Relaxed surfaces of Li6O2Te (Fd-3m)

Miller indices refer to the conventional cell with roughly a = 9.7 Å. A slab's termination, or an adsorbate's site, needn't be the most stable one. Unless it was free, the lattice is the bulk crystal's, which may come from another functional.

A (111) slab (24 Li, 8 O and 4 Te atoms), relaxed in r2SCAN with the first 14 atoms held:
36
Lattice="6.9357 0 0 -3.4678 6.0065 0 0 0 24.1702" pbc="T T F"
O 5.202 1.001 10.375
Te 1.734 3.003 11.083
Li 3.829 0.208 11.377
Li 6.575 0.208 11.377
Li 5.202 2.587 11.377
Li 1.734 0.584 12.793
Li -0.361 4.213 12.793
Li 3.829 4.213 12.793
O 0 0 13.206
O 3.468 0 13.206
O -1.734 3.003 13.206
Li -0.361 1.794 13.619
Li 3.829 1.794 13.619
Li 1.734 5.422 13.619
Li 3.892 0.245 7.269
Li 6.512 0.245 7.269
Li 5.202 2.514 7.269
O -0.027 1.987 7.558
O 3.495 1.987 7.558
O 1.734 5.036 7.558
Li 1.734 1.525 7.721
Li 0.454 3.742 7.721
Li 3.014 3.742 7.721
Te -1.734 5.005 9.334
Li -0.323 1.816 9.377
Li 3.791 1.816 9.377
Li 1.734 5.378 9.377
Li -1.734 3.395 15.047
Li -3.129 5.811 15.047
Li -0.339 5.811 15.047
Te 1.734 3.003 15.273
O -1.734 5.005 16.131
Te 5.202 1.001 16.709
Li 1.734 0.722 16.927
Li -0.242 4.144 16.927
Li 3.71 4.144 16.927

A (411) slab (108 Li, 36 O and 18 Te atoms), relaxed in r2SCAN with the first 58 atoms held:
162
Lattice="6.9357 0 0 0 29.4256 0 0 0 24.6635" pbc="T T F"
Te 1.734 20.843 10.598
O 0 24.521 10.598
O 3.468 24.521 10.598
Te 5.202 28.2 10.598
Li 0.361 7.425 11.056
Li 3.107 7.425 11.056
Li 1.734 13.317 11.079
Li 3.829 14.781 11.056
Li 6.575 14.781 11.056
Li 5.202 20.673 11.079
O 1.734 4.087 11.176
O 5.202 18.8 11.176
Li 0.361 0.749 11.296
Li 3.107 0.749 11.296
Li 5.202 16.926 11.273
Li 3.829 22.818 11.296
Li 6.575 22.818 11.296
Li 1.734 24.283 11.273
Te 5.202 9.4 11.754
O 0 13.078 11.754
O 3.468 13.078 11.754
Te 1.734 16.756 11.754
Li 5.202 1.873 12.235
Li 0.361 3.338 12.211
Li 3.107 3.338 12.211
Li 1.734 9.23 12.235
Li 3.829 25.407 12.211
Li 6.575 25.407 12.211
O 1.734 7.356 12.332
O 5.202 22.069 12.332
Li 1.734 5.483 12.429
Li 5.202 12.839 12.429
Li 0.361 11.375 12.452
Li 3.107 11.375 12.452
Li 3.829 18.731 12.452
Li 6.575 18.731 12.452
O 0 1.635 12.91
O 3.468 1.635 12.91
Te 5.202 5.313 12.91
Te 1.734 27.382 12.91
Li 0.361 13.964 13.367
Li 3.107 13.964 13.367
Li 1.734 19.856 13.391
Li 3.829 21.32 13.367
Li 6.575 21.32 13.367
Li 5.202 27.212 13.391
O 1.734 10.626 13.488
O 5.202 25.339 13.488
Li 1.734 1.396 13.584
Li 0.361 7.288 13.608
Li 3.107 7.288 13.608
Li 5.202 23.465 13.584
Li 3.829 29.357 13.608
Li 6.575 29.357 13.608
Te 5.202 15.939 14.066
O 0 19.617 14.066
O 3.468 19.617 14.066
Te 1.734 23.295 14.066
Li 2.589 1.255 6.114
Li 0.52 23.011 6.74
Te 1.646 3.565 7.121
O 2.745 29.311 7.175
Li 1.376 28.31 7.597
Li 5.228 18.272 7.772
O 1.596 23.88 7.763
Li 1.857 25.588 7.769
Li 3.515 12.027 7.913
Li 6.912 12.139 7.948
Li 1.759 17.628 7.978
Li 3.646 5.058 8.145
Li 6.657 5.08 8.141
Te 5.276 21.946 8.115
O 5.207 8.394 8.178
Te 1.835 14.374 8.244
Li 3.326 20.008 8.216
Li 3.523 28.079 8.206
O 0.006 18.133 8.34
O 3.503 18.182 8.323
Li 0.209 19.956 8.31
Li 6.915 7.946 8.357
Li 3.491 7.981 8.361
Li 2.969 1.081 8.543
Li 0.404 1.576 8.728
Li 5.262 10.022 8.843
O 5.201 12.121 8.826
Li 2.991 23.456 8.834
Li 5.056 13.985 8.916
Li 6.695 16.308 8.905
Li 3.759 16.371 8.922
O 1.865 27.036 8.864
Li 0.472 23.504 9.098
Li 5.194 7.055 9.446
Te 1.714 10.264 9.372
Te 5.067 2.834 9.544
O 0.024 6.332 9.49
O 3.411 6.358 9.48
Li 1.72 5.653 9.575
Li 2.027 2.83 9.922
O 5.211 15.562 9.947
Li 0.423 26.273 9.884
O 1.692 0.923 10.004
Li 5.194 24.655 10.006
Li 6.798 18.516 10.12
Li 3.612 18.586 10.101
Li 3.041 26.298 10.103
Li 1.654 28.494 10.061
Li 3.913 11.937 10.263
Li 6.463 11.964 10.272
Li 6.702 4.875 10.579
Li 3.727 4.96 10.612
Li 3.727 9.752 14.052
Li 6.702 9.838 14.084
Li 6.463 2.748 14.392
Li 3.913 2.776 14.401
Li 6.798 25.622 14.543
Li 1.654 15.645 14.602
Li 3.041 17.84 14.56
Li 3.612 25.553 14.562
Li 2.027 11.883 14.741
O 1.692 13.789 14.659
Li 5.194 19.483 14.658
O 5.211 28.576 14.716
Li 0.423 17.865 14.78
Li 1.72 9.06 15.088
Te 5.067 11.878 15.12
Li 5.194 7.657 15.217
O 0.024 8.381 15.173
O 3.411 8.355 15.183
Te 1.714 4.449 15.292
Li 0.472 20.634 15.565
Li 5.056 0.728 15.747
Li 3.759 27.767 15.742
O 5.201 2.591 15.837
Li 5.262 4.691 15.82
O 1.865 17.102 15.799
Li 2.991 20.682 15.829
Li 6.695 27.83 15.759
Li 0.404 13.137 15.935
Li 2.969 13.632 16.121
Li 3.491 6.732 16.302
Li 6.915 6.767 16.306
O 0.006 26.006 16.324
O 3.503 25.956 16.34
Te 1.835 0.339 16.42
Li 3.326 24.13 16.448
Li 0.209 24.182 16.354
O 5.207 6.319 16.486
Li 6.657 9.633 16.523
Li 3.646 9.655 16.519
Li 3.523 16.06 16.457
Te 5.276 22.192 16.549
Li 6.912 2.573 16.716
Li 1.759 26.51 16.685
Li 3.515 2.686 16.75
Li 1.857 18.55 16.894
O 1.596 20.258 16.9
Li 5.228 25.866 16.892
Li 1.376 15.829 17.066
Te 1.646 11.148 17.542
O 2.745 14.827 17.488
Li 0.52 21.127 17.924
Li 2.589 13.458 18.55

A (311) slab (48 Li, 16 O and 8 Te atoms), relaxed in r2SCAN with the first 28 atoms held:
72
Lattice="6.9357 0 0 -3.4678 11.5015 0 0 0 26.0895" pbc="T T F"
Li 1.734 0.305 11.134
Li -0.361 1.765 11.258
Li 3.829 1.765 11.258
Te 1.734 7.842 11.412
Li 5.202 3.877 11.69
O 0 0 11.782
O 3.468 0 11.782
O -1.734 5.751 11.782
Li -1.734 7.624 11.874
Te 1.734 3.66 12.152
Li -0.361 9.737 12.305
Li 3.829 9.737 12.305
Li 1.734 11.196 12.429
Li -0.361 5.554 13.045
Li 3.829 5.554 13.045
O -1.734 8.888 13.261
Li 0.361 0.719 13.476
Li 3.107 0.719 13.476
Li 1.734 6.579 14.092
Li -0.361 8.038 14.216
Li 3.829 8.038 14.216
Te 5.202 2.614 14.37
Li -1.734 10.151 14.647
O 1.734 0.523 14.739
O 0 6.274 14.739
O 3.468 6.274 14.739
Li 1.734 2.396 14.831
Te 1.734 9.933 15.109
O 1.735 7.372 7.694
Li 0.058 6.876 7.795
Li 3.412 6.872 7.788
Li 0.039 10.928 7.84
Li 1.737 4.616 7.877
Li 3.437 10.958 7.852
Te 1.757 1.589 8.341
Li 5.203 4.864 8.489
Li 1.752 8.914 8.531
O 0.054 5.208 8.795
O 3.418 5.213 8.795
O 1.734 10.904 8.752
Li 5.167 1.29 8.982
Te -1.738 8.95 9.102
Li 1.736 6.27 9.167
Li 0.017 3.512 9.571
Li 3.45 3.525 9.583
O 5.201 2.673 10.234
Li 0.446 10.594 10.165
Li 3.017 10.6 10.168
Li -0.353 5.961 10.467
Li 3.831 5.976 10.46
Li 0.306 4.485 15.353
Li 3.122 4.535 15.443
Li -1.734 6.045 15.493
Li 0.146 0.593 15.825
Li 3.317 0.654 15.835
O 1.722 3.539 16.33
Li 0.503 7.152 16.379
Li 2.929 7.19 16.373
Li 0.273 2.607 17.219
Li 3.184 2.676 17.284
Te -1.73 8.636 17.47
Li 0.222 10.528 17.525
Li 3.238 10.492 17.545
O 0.003 0.793 17.64
Li 1.483 4.871 17.572
O 3.456 0.834 17.653
O 1.735 6.65 17.738
Li 5.205 1.318 18.054
Te 5.319 4.524 18.127
Li 1.729 0.569 18.165
Li 3.381 6.58 18.604
Li 0.132 6.772 18.68

A (331) slab (60 Li, 20 O and 10 Te atoms), relaxed in r2SCAN with the first 32 atoms held:
90
Lattice="6.9357 0 0 3.4678 15.116 0 0 0 25.5112" pbc="T T F"
Li 8.67 8.85 10.74
Li 0.361 0.878 11.208
Li 3.107 0.878 11.208
Li 5.202 6.464 11.302
Te 1.734 5.967 11.419
Li 3.107 11.055 11.63
Li 7.297 11.055 11.63
O 8.67 12.331 11.7
Li 7.297 13.608 11.77
Li 10.043 13.608 11.77
Te 5.202 3.58 11.982
Li 1.734 3.083 12.099
Li 3.829 8.669 12.193
Li 6.575 8.669 12.193
Li 5.202 0.697 12.661
O 0 0 12.826
O 3.468 0 12.826
O 5.202 7.558 12.826
Li 5.202 14.419 12.99
Li 3.829 6.447 13.458
Li 6.575 6.447 13.458
Li 8.67 12.033 13.552
Te 5.202 11.536 13.669
Li 0.361 1.508 13.881
Li 3.107 1.508 13.881
O 1.734 2.785 13.951
Li 3.107 4.061 14.021
Li 7.297 4.061 14.021
Te 8.67 9.149 14.232
Li 5.202 8.652 14.349
Li 7.297 14.238 14.443
Li 10.043 14.238 14.443
Li 7.241 3.01 6.991
Li 2.888 2.539 7.473
O 1.307 1.667 7.605
Li 2.893 12.461 7.629
Li 0.262 0.27 7.7
Te 8.705 7.789 7.667
Li 6.265 6.068 7.887
Li 1.686 4.946 8.201
Li 7.243 12.922 8.177
O 6.82 4.242 8.264
O 3.333 4.022 8.401
O 8.505 11.622 8.408
Li 5.094 3.536 8.572
Li 7.373 10.225 8.799
Li 2.782 10.216 8.886
Te 4.908 0.332 9.04
Li 2.166 0.838 9.03
Li 3.794 5.706 8.966
Li 0.717 2.675 9.179
O 5.33 6.64 9.468
Li 3.964 8.002 9.515
Te 4.859 13.057 9.464
Li 6.731 7.846 9.647
Li 6.53 5.089 9.916
Li 8.91 12.581 9.894
Li 3.01 3.355 10.082
Li 5.191 10.261 10.45
O 6.898 9.549 10.546
O 3.489 9.556 10.542
O 1.774 1.932 10.589
O 3.513 5.537 15.144
O 6.927 5.55 15.122
Li 1.784 6.31 15.077
Li 5.216 4.848 15.18
O 8.671 13.221 15.19
Li 1.934 2.582 15.719
Li 6.54 9.898 15.74
Li 3.083 11.851 15.727
Te 4.907 2.064 15.982
Li 6.694 7.204 16.038
Li 3.989 7.081 16.185
O 5.326 8.45 16.196
Li 7.423 12.17 16.16
Li 8.94 14.569 16.49
Li 3.781 9.413 16.75
Li 2.9 4.745 16.872
Li 7.469 4.838 16.859
Te 4.839 14.694 16.932
O 1.614 3.371 17.28
O 6.924 10.802 17.275
O 3.415 11.148 17.406
Li 5.261 11.444 17.411
Li 7.187 2.183 17.511
Li 8.649 10.34 17.735
Li 6.394 9.009 17.757
Li 2.782 2.109 17.876
Te 1.799 7.292 17.965
Li 3.383 12.691 18.23
